Relaxed structures: F-43m SiGe(110) on Fm-3m K2SiF6(110)

2 cells of SiGe(110) on 1 of K2SiF6(110), with [001] along [1-10]; the film is strained by +1.1% and +1.1% in the plane and −0.5% along its normal. The learned potential PET-MAD placed the film on the substrate, for up to three pairs of terminations. DFT then relaxed up to 6 Å on each side of the interface, with the rest of the substrate held and the rest of the film rigid, and the same atoms of each slab alone.

The interface (F42Ge24H4K14Si31), relaxed in r2SCAN+rVV10:
115
Lattice="5.5895 0 0 0 7.9047 0 0 0 57.6" pbc="T T F"
F 1.22 0.007 6.738
F 4.361 0.007 6.738
Si 5.587 0.004 7.876
F 5.584 1.702 7.928
K 2.792 1.873 7.948
K 2.793 6.04 7.942
F 5.588 6.211 7.926
F 1.187 0.002 9.119
F 4.397 0.002 9.118
F 1.602 3.955 9.471
F 3.981 3.953 9.471
K 5.587 1.949 10.721
F 2.792 2.262 10.683
Si 2.793 3.955 10.684
F 2.791 5.647 10.687
K 5.587 5.956 10.72
F 1.592 3.955 11.875
F 3.993 3.953 11.875
F 1.201 0 12.357
F 4.388 0 12.357
Si 0 0 13.558
F 0 1.699 13.558
K 2.795 1.976 13.558
K 2.795 5.929 13.558
F 0 6.206 13.558
F 1.201 0 14.76
F 4.388 0 14.76
F 1.593 3.952 15.152
F 3.996 3.952 15.152
K 0 1.976 16.353
F 2.795 2.253 16.353
Si 2.795 3.952 16.353
F 2.795 5.651 16.353
K 0 5.929 16.353
F 1.593 3.952 17.554
F 3.996 3.952 17.554
F 1.201 0 17.946
F 4.388 0 17.946
Si 0 0 19.148
F 0 1.699 19.148
K 2.795 1.976 19.148
K 2.795 5.929 19.148
F 0 6.206 19.148
F 1.201 0 20.349
F 4.388 0 20.349
F 1.593 3.947 20.817
F 3.988 3.947 20.79
K 5.587 1.996 21.971
F 2.809 2.249 21.996
Si 2.804 3.94 22.005
F 2.809 5.629 22.016
K 5.587 5.89 21.972
F 1.626 3.931 23.224
F 4.024 3.93 23.193
F 0.824 7.898 23.334
F 4.159 7.868 24.212
F 0.057 1.639 24.906
F 0.074 6.188 24.851
Si 0.121 7.867 24.866
K 2.892 2.097 24.959
K 2.92 5.729 24.98
F 1.618 7.858 25.567
F 4.969 7.833 26.541
Ge 1.549 1.948 27.985
Ge 1.54 5.793 27.974
Si 0.237 7.825 28.284
Si 0.34 3.869 28.67
Ge 4.157 7.818 30.016
Si 2.752 1.877 30.075
Ge 4.084 3.866 30.12
Si 2.748 5.854 30.067
Ge 1.373 1.872 32.033
Si 0.004 3.865 32.038
Ge 1.374 5.856 32.031
Si 5.555 7.816 32.009
Si 2.775 1.888 33.979
Ge 4.16 3.864 33.98
Si 2.775 5.84 33.979
Ge 4.16 7.817 33.98
Ge 1.366 1.888 35.925
Si 5.57 3.864 35.925
Ge 1.366 5.84 35.925
Si 5.57 7.817 35.925
Si 2.775 1.888 37.871
Ge 4.16 3.864 37.871
Si 2.775 5.84 37.871
Ge 4.16 7.817 37.871
Ge 1.366 1.888 39.817
Si 5.57 3.864 39.817
Ge 1.366 5.84 39.817
Si 5.57 7.817 39.817
Si 2.775 1.888 41.762
Ge 4.16 3.864 41.763
Si 2.775 5.84 41.762
Ge 4.16 7.817 41.763
Ge 1.366 1.888 43.709
Si 5.57 3.864 43.708
Ge 1.366 5.84 43.709
Si 5.57 7.817 43.708
Si 2.775 1.891 45.654
Ge 4.163 3.867 45.652
Si 2.775 5.844 45.654
Ge 4.163 7.819 45.652
Ge 1.365 1.893 47.595
Si 5.576 3.87 47.596
Ge 1.365 5.846 47.595
Si 5.576 7.823 47.596
Si 2.794 1.899 49.51
Ge 4.137 3.875 49.496
Si 2.794 5.851 49.51
Ge 4.137 7.827 49.496
H 1.941 1.9 50.737
H 1.941 5.852 50.737
H 5.006 3.877 50.765
H 5.006 7.829 50.765

The strained slab of F-43m SiGe(110) alone (Ge24H4Si24), relaxed in r2SCAN+rVV10:
52
Lattice="5.5895 0 0 0 7.9047 0 0 0 36" pbc="T T F"
Ge 1.593 1.834 6.573
Ge 1.594 5.786 6.573
Si 0.423 3.81 7.312
Si 0.423 7.763 7.312
Si 2.783 1.834 8.715
Si 2.783 5.786 8.716
Ge 4.157 3.81 8.761
Ge 4.157 7.762 8.762
Ge 1.424 1.835 10.701
Si 0.03 3.81 10.716
Ge 1.423 5.787 10.702
Si 0.03 7.764 10.716
Si 2.817 1.834 12.665
Ge 4.202 3.811 12.665
Si 2.817 5.787 12.665
Ge 4.202 7.763 12.665
Ge 1.407 1.834 14.611
Si 0.022 3.81 14.611
Ge 1.407 5.787 14.611
Si 0.022 7.763 14.611
Si 2.817 1.834 16.556
Ge 4.202 3.811 16.557
Si 2.817 5.787 16.556
Ge 4.202 7.763 16.557
Ge 1.407 1.834 18.503
Si 0.022 3.81 18.502
Ge 1.407 5.787 18.503
Si 0.022 7.763 18.502
Si 2.817 1.834 20.448
Ge 4.202 3.811 20.448
Si 2.817 5.787 20.448
Ge 4.202 7.763 20.448
Ge 1.407 1.834 22.394
Si 0.022 3.81 22.394
Ge 1.407 5.787 22.394
Si 0.022 7.763 22.394
Si 2.817 1.838 24.339
Ge 4.205 3.813 24.338
Si 2.817 5.79 24.339
Ge 4.205 7.765 24.338
Ge 1.407 1.84 26.281
Si 0.029 3.816 26.282
Ge 1.407 5.792 26.281
Si 0.029 7.769 26.282
Si 2.836 1.845 28.196
Ge 4.178 3.821 28.181
Si 2.836 5.797 28.196
Ge 4.178 7.773 28.181
H 1.983 1.846 29.423
H 1.983 5.799 29.423
H 5.048 3.823 29.451
H 5.048 7.775 29.451
